Relaxed structures: amorphous Hf73Al21Nb6 oxide

A learned potential made each cell by melting and quenching, and DFT then relaxed it at 0 K.

A cell of the glass, with its volume free (Al8Hf25Nb2O67), relaxed in r2SCAN+rVV10:
102
Lattice="10.6548 0 0 0 10.6548 0 0 0 10.6548" pbc="T T T"
O 3.505 5.983 0.157
O 2.719 3.234 0.537
O 4.015 8.41 0.5
Al 7.645 9.625 0.457
Hf 10.43 1.735 0.789
Hf 9.962 5.059 0.802
Hf 2.067 7.32 0.849
O 6.417 8.431 0.766
O 4.063 0.372 0.855
O 5.901 5.874 0.899
O 6.677 0.354 0.973
O 5.222 3.038 1.173
Hf 7.041 2.293 1.313
O 8.286 3.9 1.391
Hf 4.195 4.719 1.537
O 8.669 6.541 1.529
O 1.362 0.858 1.635
O 8.908 9.396 1.661
Hf 3.227 1.834 2.008
O 10.646 3.453 2.026
O 1.012 8.633 2.033
Hf 5.283 9.745 2.114
O 0.462 6.139 2.168
O 9.129 1.338 2.294
Hf 9.877 7.836 2.641
Hf 6.97 6.36 2.743
O 2.845 6.573 2.667
O 3.424 9.428 2.933
O 3.203 3.669 3.024
O 4.816 1.064 3.213
O 5.533 7.827 3.181
Al 8.702 10.441 3.22
O 5.339 5.158 3.324
Hf 1.472 10.123 3.336
O 6.926 10.138 3.309
O 7.198 2.478 3.384
Hf 9.195 3.268 3.451
Al 1.337 5.947 3.775
O 2.383 1.218 3.906
O 8.278 7.46 3.947
O 10.19 9.624 3.852
O 8.121 4.937 3.973
Hf 3.757 7.781 4.18
O 0.128 4.747 4.501
O 0.184 7.204 4.521
Hf 6.493 0.996 4.603
Hf 4.15 4.25 4.711
O 8.416 0.505 4.896
Al 3.774 0.927 4.91
O 2.129 8.896 4.9
O 2.797 5.991 4.955
O 9.988 2.432 5.155
O 4.959 10.233 5.206
Hf 9.127 6.132 5.307
O 4.826 2.43 5.4
O 0.604 0.198 5.904
O 2.534 3.873 5.95
Al 9.589 0.891 6.145
O 4.316 7.62 6.108
Hf 0.574 3.638 6.225
Hf 0.609 8.748 6.161
O 4.982 5.021 6.419
O 3.321 0.603 6.638
O 7.585 6.431 6.556
O 6.431 1.039 6.741
O 9.739 7.508 6.844
O 6.576 8.918 6.923
O 9.718 4.765 7.066
Hf 3.012 5.647 7.171
Hf 5.784 6.859 7.163
O 1.548 7.092 7.237
Nb 5.177 10.227 7.183
Al 1.707 0.633 7.365
O 9.225 10.121 7.353
O 9.056 1.906 7.608
O 1.02 2.231 7.556
Hf 5.226 2.666 7.567
O 1.296 9.638 7.91
Hf 8.251 8.432 7.989
O 1.403 4.748 8.137
O 6.754 3.633 8.3
O 3.702 3.632 8.377
Hf 0.001 6.276 8.45
O 4.379 6.378 8.595
O 4.513 9.059 8.578
O 4.901 0.917 8.662
Hf 8.647 3.547 8.731
Al 8.819 0.62 8.87
O 6.718 7.317 9.022
O 2.261 1.035 9.239
Hf 2.016 3.072 9.298
O 9.923 8.108 9.269
Al 0.403 9.44 9.423
O 7.806 9.904 9.402
O 9.124 5.337 9.542
O 10.261 0.278 9.922
Hf 3.454 10.197 9.861
O 8.318 1.99 10.132
O 0.01 3.277 10.077
O 0.795 6.214 10.343
Nb 5.208 7.144 10.299
O 1.821 9.001 10.309

A cell of the glass, with its volume free (Al6Hf25Nb2O64), relaxed in r2SCAN+rVV10:
97
Lattice="10.4677 0 0 0 10.4677 0 0 0 10.4677" pbc="T T T"
Hf 7.952 3.256 0.237
Hf 6.327 6.202 0.214
O 4.888 7.755 0.294
O 4.447 10.364 0.293
O 2.29 6.917 0.425
O 9.24 1.292 0.453
Hf 3.058 4.958 0.57
O 7.001 10.046 0.633
Hf 0.465 2.357 0.765
Hf 3.239 8.713 0.961
O 9.456 8.922 1.109
O 6.357 2.319 1.208
Al 5.715 0.695 1.444
O 1.315 4.124 1.436
O 7.058 4.662 1.481
Hf 0.308 7.283 1.505
O 9.264 3.376 1.738
O 3.655 3.339 1.824
O 4.707 5.64 1.863
O 6.918 7.446 1.871
O 9.364 6.145 2.106
O 1.496 8.946 2.069
O 1.267 1.32 2.381
Hf 7.929 9.122 2.436
Hf 5.496 3.753 2.561
O 4.453 1.172 2.684
O 4.264 8.779 2.771
Al 2.884 1.962 2.926
O 1.57 6.199 2.95
O 6.585 0.176 3.055
Hf 8.568 4.725 3.112
O 9.128 0.392 3.232
Al 1.247 4.436 3.193
Hf 5.388 7.052 3.175
Hf 0.503 9.999 3.579
O 6.614 5.462 3.747
O 9.494 8.379 3.661
O 2.321 3.265 4.113
O 10.28 4.033 4.083
O 7.403 3.118 4.182
O 6.522 8.451 4.213
Hf 4.768 10.219 4.219
O 2.794 0.689 4.412
Al 2.222 6.903 4.421
O 4.844 3.828 4.508
Hf 7.794 1.124 4.575
O 3.958 6.618 4.58
O 1.699 8.541 4.726
O 8.98 5.909 4.924
Hf 8.096 7.678 5.24
Al 3.354 4.337 5.386
O 1.83 5.43 5.406
O 0.242 0.38 5.502
O 5.93 0.8 5.535
O 8.34 9.748 5.578
Hf 6.507 4.499 5.683
O 4.142 9.044 5.741
Hf 1.797 1.736 5.878
Hf 10.365 4.926 6.024
O 6.589 6.5 6.083
Al 2.403 9.119 6.31
O 8.172 1.604 6.527
Hf 4.712 7.249 6.646
O 0.297 2.989 6.677
O 3.045 3.089 6.665
O 4.414 5.218 6.667
O 8.522 4.298 6.949
O 0.759 8.877 7.046
O 2.484 0.333 7.14
O 5.924 3.22 7.077
O 8.647 7.896 7.118
Nb 9.556 9.793 7.08
O 2.801 7.59 7.338
Hf 6.232 1.239 7.571
O 0.147 6.201 7.586
Nb 9.182 2.69 7.877
O 4.962 10.146 8.115
O 9.894 0.77 8.307
Hf 4.212 3.893 8.27
O 5.536 7.367 8.39
O 7.514 10.088 8.39
Hf 1.279 7.64 8.713
O 4.616 2.02 8.846
Hf 8.888 6.63 8.784
O 7.546 2.254 8.923
O 9.934 8.749 8.955
Hf 3.2 0.567 9.081
O 2.542 4.454 9.232
O 9.854 3.337 9.512
Hf 5.913 9.018 9.453
O 7.78 5.136 9.597
O 2.342 9.216 9.613
O 7.567 7.742 9.83
O 4.957 4.848 9.93
O 1.86 1.648 10.01
Hf 8.83 10.094 10.012
O 10.423 6.651 10.082

A cell of the glass, with its volume free (Al8Hf25Nb2O67), relaxed in r2SCAN+rVV10:
102
Lattice="10.7453 0 0 0 10.7453 0 0 0 10.7453" pbc="T T T"
O 7.109 8.494 0.038
Hf 4.128 10.735 0.033
Hf 7.419 1.917 0.344
O 4.551 8.664 0.331
O 2.185 9.857 0.387
O 5.333 1.488 0.482
O 0.116 4.524 0.509
Al 1.67 5.54 0.84
Hf 8.727 4.679 0.939
O 1.139 7.249 0.919
O 9.307 2.656 1.036
O 3.402 6.229 1.014
O 2.611 1.597 1.34
Hf 6.162 7.458 1.338
O 7.89 0.388 1.39
Nb 0.654 2.715 1.391
Hf 4.161 3.028 1.367
O 2.231 3.949 1.422
O 6.685 3.341 1.627
O 0.344 0.673 1.676
O 7.332 5.917 1.725
Hf 2.935 8.162 1.652
O 9.914 8.942 1.707
Al 9.443 10.622 1.879
O 3.87 10.298 2.176
Al 2.039 0.122 2.26
O 4.575 7.689 2.863
O 1.649 9.21 2.916
O 4.456 4.046 2.996
O 0.285 3.047 3.119
O 7.016 7.997 3.144
O 8.703 4.301 3.216
O 9.869 6.925 3.31
O 5.499 1.677 3.511
Al 4.351 0.427 3.639
Hf 6.723 3.27 3.584
O 2.238 6.379 3.591
Hf 8.061 6.258 3.666
Hf 10.608 8.713 3.695
O 9.348 10.392 3.696
Hf 4.237 5.802 3.885
O 2.624 0.936 3.955
O 6.321 5.087 4.236
Al 5.758 8.551 4.316
Al 9.888 3.311 4.425
O 8.328 2.337 4.776
O 4.772 9.976 4.815
O 5.193 7.129 5.209
O 10.457 4.783 5.308
O 7.146 9.25 5.32
O 0.735 10.296 5.266
Hf 8.307 0.18 5.374
Hf 1.4 5.983 5.374
O 0.368 7.716 5.449
O 0.527 2.245 5.48
O 3.366 5.303 5.647
O 8.258 6.521 5.638
Nb 1.833 1.035 5.717
O 6.592 0.928 6.483
O 3.688 1.639 6.636
O 9.34 9.388 6.64
O 2.347 7.331 6.843
O 2.727 10.102 6.81
O 9.138 1.117 6.933
Hf 7.683 8.001 6.889
Hf 0.99 9.054 6.913
Hf 4.814 10.562 6.879
Hf 9.348 5.402 7.005
Hf 4.341 6.683 6.98
O 7.471 4.446 7.215
O 5.151 8.627 7.197
Hf 7.706 2.43 7.527
O 0.639 5.647 7.64
O 1.959 3.234 7.925
O 6.307 6.723 7.947
O 0.507 0.04 8.027
O 9.64 3.612 8.041
O 9.03 7.012 8.044
O 4.37 4.916 8.121
Hf 3.805 2.782 8.375
O 5.877 2.792 8.412
O 7.437 9.318 8.429
Hf 9.071 10.481 8.443
Al 1.818 6.788 8.544
Hf 6.327 4.838 8.883
O 0.787 8.183 8.908
Hf 0.568 3.969 9.017
O 3.619 7.21 8.978
O 5.022 10.318 9.015
O 8.034 1.316 9.219
Hf 5.717 8.364 9.286
O 3.028 1.158 9.451
O 2.007 5.446 9.767
Hf 1.123 0.34 9.882
O 0.574 2.213 10.106
O 7.68 3.987 10.101
Al 3.891 5.732 10.07
O 10.025 10.088 10.178
O 4.262 3.919 10.327
O 5.638 6.259 10.323
O 9.291 6.37 10.728
Hf 10.272 8.003 10.71

A cell of the glass, with its volume free (Al8Hf25Nb2O67), relaxed in r2SCAN+rVV10:
102
Lattice="10.7605 0 0 0 10.7605 0 0 0 10.7605" pbc="T T T"
O 0.25 0.309 0.04
O 4.473 1.536 0.195
O 4.585 9.599 0.387
Hf 8.645 10.713 0.359
O 4.533 4.135 0.488
O 1.177 8.517 0.71
O 2.09 4.908 0.796
Nb 3.663 5.914 0.835
Al 5.696 0.292 0.871
O 9.975 6.414 0.912
Hf 2.984 2.731 0.967
O 6.818 5.79 1.067
O 6.639 2.287 1.3
O 9.345 1.588 1.413
O 0.943 2.73 1.502
O 3.256 7.571 1.725
O 7.145 10.215 1.654
O 2.216 0.666 1.766
Al 0.358 0.784 1.776
O 8.857 4.252 1.843
Hf 0.139 4.765 1.758
Hf 3.19 9.658 1.997
Hf 10.688 7.957 2.13
Al 8.121 2.686 2.158
O 9.958 9.94 2.234
O 5.843 7.949 2.279
O 4.809 0.086 2.497
Nb 6.9 6.572 2.743
O 3.5 3.074 2.939
O 3.923 5.619 2.863
O 0.967 6.334 2.902
O 8.657 7.291 3.024
O 1.563 8.839 3.24
Hf 6.172 9.655 3.426
O 0.213 1.149 3.496
O 0.161 3.926 3.657
Hf 1.732 2.515 3.832
Hf 2.675 7.139 3.773
O 7.99 2.822 3.928
O 3.996 8.929 3.991
O 7.744 10.759 4.108
O 6.213 5.551 4.239
Hf 9.709 10.575 4.241
Hf 4.42 4.3 4.403
O 2.755 0.918 4.632
O 6.874 8.05 4.622
Al 8.597 7.411 4.912
O 9.882 8.631 4.967
O 9.088 5.682 5.141
Al 3.768 10.297 5.138
O 5.471 0.035 5.179
Hf 9.648 3.527 5.161
Hf 6.917 1.54 5.282
O 2.695 3.826 5.299
O 3.958 6.197 5.358
O 0.728 2.35 5.636
O 5.643 3.082 5.565
O 9.026 1.498 5.675
O 1.693 7.243 5.67
O 0.147 10.691 5.902
Al 1.718 0.752 6.079
Hf 5.854 6.869 6.055
O 2.51 9.873 6.331
Hf 0.655 8.766 6.541
O 0.113 4.657 6.65
O 7.828 7.238 6.692
O 8.371 3.86 6.941
Hf 1.683 3.509 7.138
O 5.842 5.33 7.237
Hf 9.282 5.721 7.192
Hf 2.912 6.711 7.223
O 7.054 1.552 7.335
O 2.661 1.671 7.283
O 4.596 7.848 7.315
Hf 9.547 0.833 7.559
O 10.14 7.559 7.567
O 8.084 10.064 7.679
Hf 6.505 3.583 7.762
O 2.675 4.958 7.998
O 0.149 2.323 8.093
O 0.009 10.096 8.14
O 1.828 8.026 8.29
O 4.976 10.557 8.259
Al 6.678 0.159 8.404
Hf 8.363 8.251 8.627
O 5.078 2.658 8.867
Hf 3.62 1.183 8.96
O 8.476 6.209 9.046
O 6.505 8.48 9.242
Hf 4.555 8.757 9.322
O 9.08 1.275 9.47
O 2.734 10.201 9.516
Hf 0.961 9.347 9.73
O 7.139 3.851 9.754
O 2.135 2.387 9.872
O 3.965 6.879 10.008
O 6.818 0.39 10.143
Hf 0.029 2.282 10.094
O 9.348 9.018 10.212
O 10.196 4.129 10.426
Al 5.783 2.965 10.622
Hf 8.439 5.162 10.74

A cell of the glass, with its volume free (Al8Hf25Nb2O67), relaxed in r2SCAN+rVV10:
102
Lattice="10.6654 0 0 0 10.6654 0 0 0 10.6654" pbc="T T T"
O 2.054 9.145 0.033
Hf 4.149 8.993 0.169
O 2.011 1.548 0.349
O 4.285 6.875 0.349
O 9.071 7.603 0.506
Hf 7.052 4.214 0.772
O 6.17 8.698 0.782
Nb 3.534 1.904 1.199
O 9.091 5.046 1.202
Hf 0.626 8.114 1.184
Hf 8.053 9.61 1.191
O 6.791 0.624 1.274
Hf 10.189 3.172 1.345
O 10.103 9.782 1.336
O 4.025 0.04 1.412
Hf 3.107 5.509 1.365
O 8.286 2.826 1.91
O 6.94 5.956 1.851
O 1.728 6.627 1.971
Al 8.563 6.692 1.974
O 3.188 3.607 2.112
O 5.805 3.205 2.274
O 3.934 8.457 2.274
Hf 5.694 7.489 2.372
O 0.45 1.792 2.546
O 4.55 5.789 2.746
O 7.768 8.216 2.743
O 10.081 6.941 2.79
O 1.509 9.412 2.823
Al 3.188 9.988 2.847
O 8.517 0.07 3.051
Hf 7.029 1.678 3.077
O 0.447 4.174 3.059
Hf 10.589 10.614 3.15
O 3.017 1.291 3.299
Hf 4.737 4.136 3.846
Al 10.489 5.602 3.807
Hf 1.429 2.679 4.208
O 5.846 8.038 4.338
O 10.078 9.086 4.522
O 3.859 9.941 4.473
O 6.52 0.16 4.567
O 2.827 4.271 4.603
Hf 7.895 9.316 4.553
O 5.278 2.242 4.666
O 8.112 2.456 4.694
O 0.317 0.968 4.907
Al 3.979 0.96 4.909
O 6.341 4.839 4.91
O 9.121 5.267 4.869
O 0.624 6.4 5.211
Al 4.214 8.36 5.162
O 4.306 6.376 5.35
Al 0.797 8.28 5.274
Al 7.903 4.162 5.483
O 2.498 8 5.497
O 7.982 7.664 5.678
O 2.717 1.888 5.765
O 0.31 3.361 5.841
Hf 2.553 5.795 5.943
Hf 6.215 6.681 6.082
Hf 9.734 1.86 6.172
O 8.489 10.614 6.193
Hf 6.584 1.354 6.332
Hf 9.485 6.602 6.601
O 4.635 0.521 6.699
O 5.101 8.511 6.726
O 7.756 5.445 6.935
O 7.923 2.973 6.963
O 0.261 8.178 6.97
O 3.014 4.176 7.323
Hf 3.422 2.161 7.553
O 5.413 2.728 7.624
O 5.455 5.768 7.722
Al 4.271 9.686 7.843
O 10.04 1.037 7.941
O 2.235 6.371 7.924
O 7.079 0.459 8.051
O 10.293 5.449 8.076
O 8.608 8.118 8.061
O 2.498 10.252 8.082
Nb 8.839 9.936 8.19
Hf 6.722 4.201 8.375
O 1.662 2.425 8.584
Hf 1.572 8.413 8.628
Hf 1.371 4.463 8.684
O 3.723 8.127 8.905
Hf 4.124 6.055 9.152
O 10.588 9.645 9.152
O 4.957 10.275 9.399
Hf 0.705 0.847 9.556
O 7.839 5.292 9.66
Hf 6.414 0.981 9.941
O 7.253 2.8 9.877
O 8.086 10.217 9.943
Hf 9.645 5.936 10.046
O 0.7 7.115 10.006
O 5.454 4.703 10.077
O 2.754 4.874 10.093
O 4.664 2.068 10.418
O 0.231 4.295 10.367
O 10.065 1.704 10.654
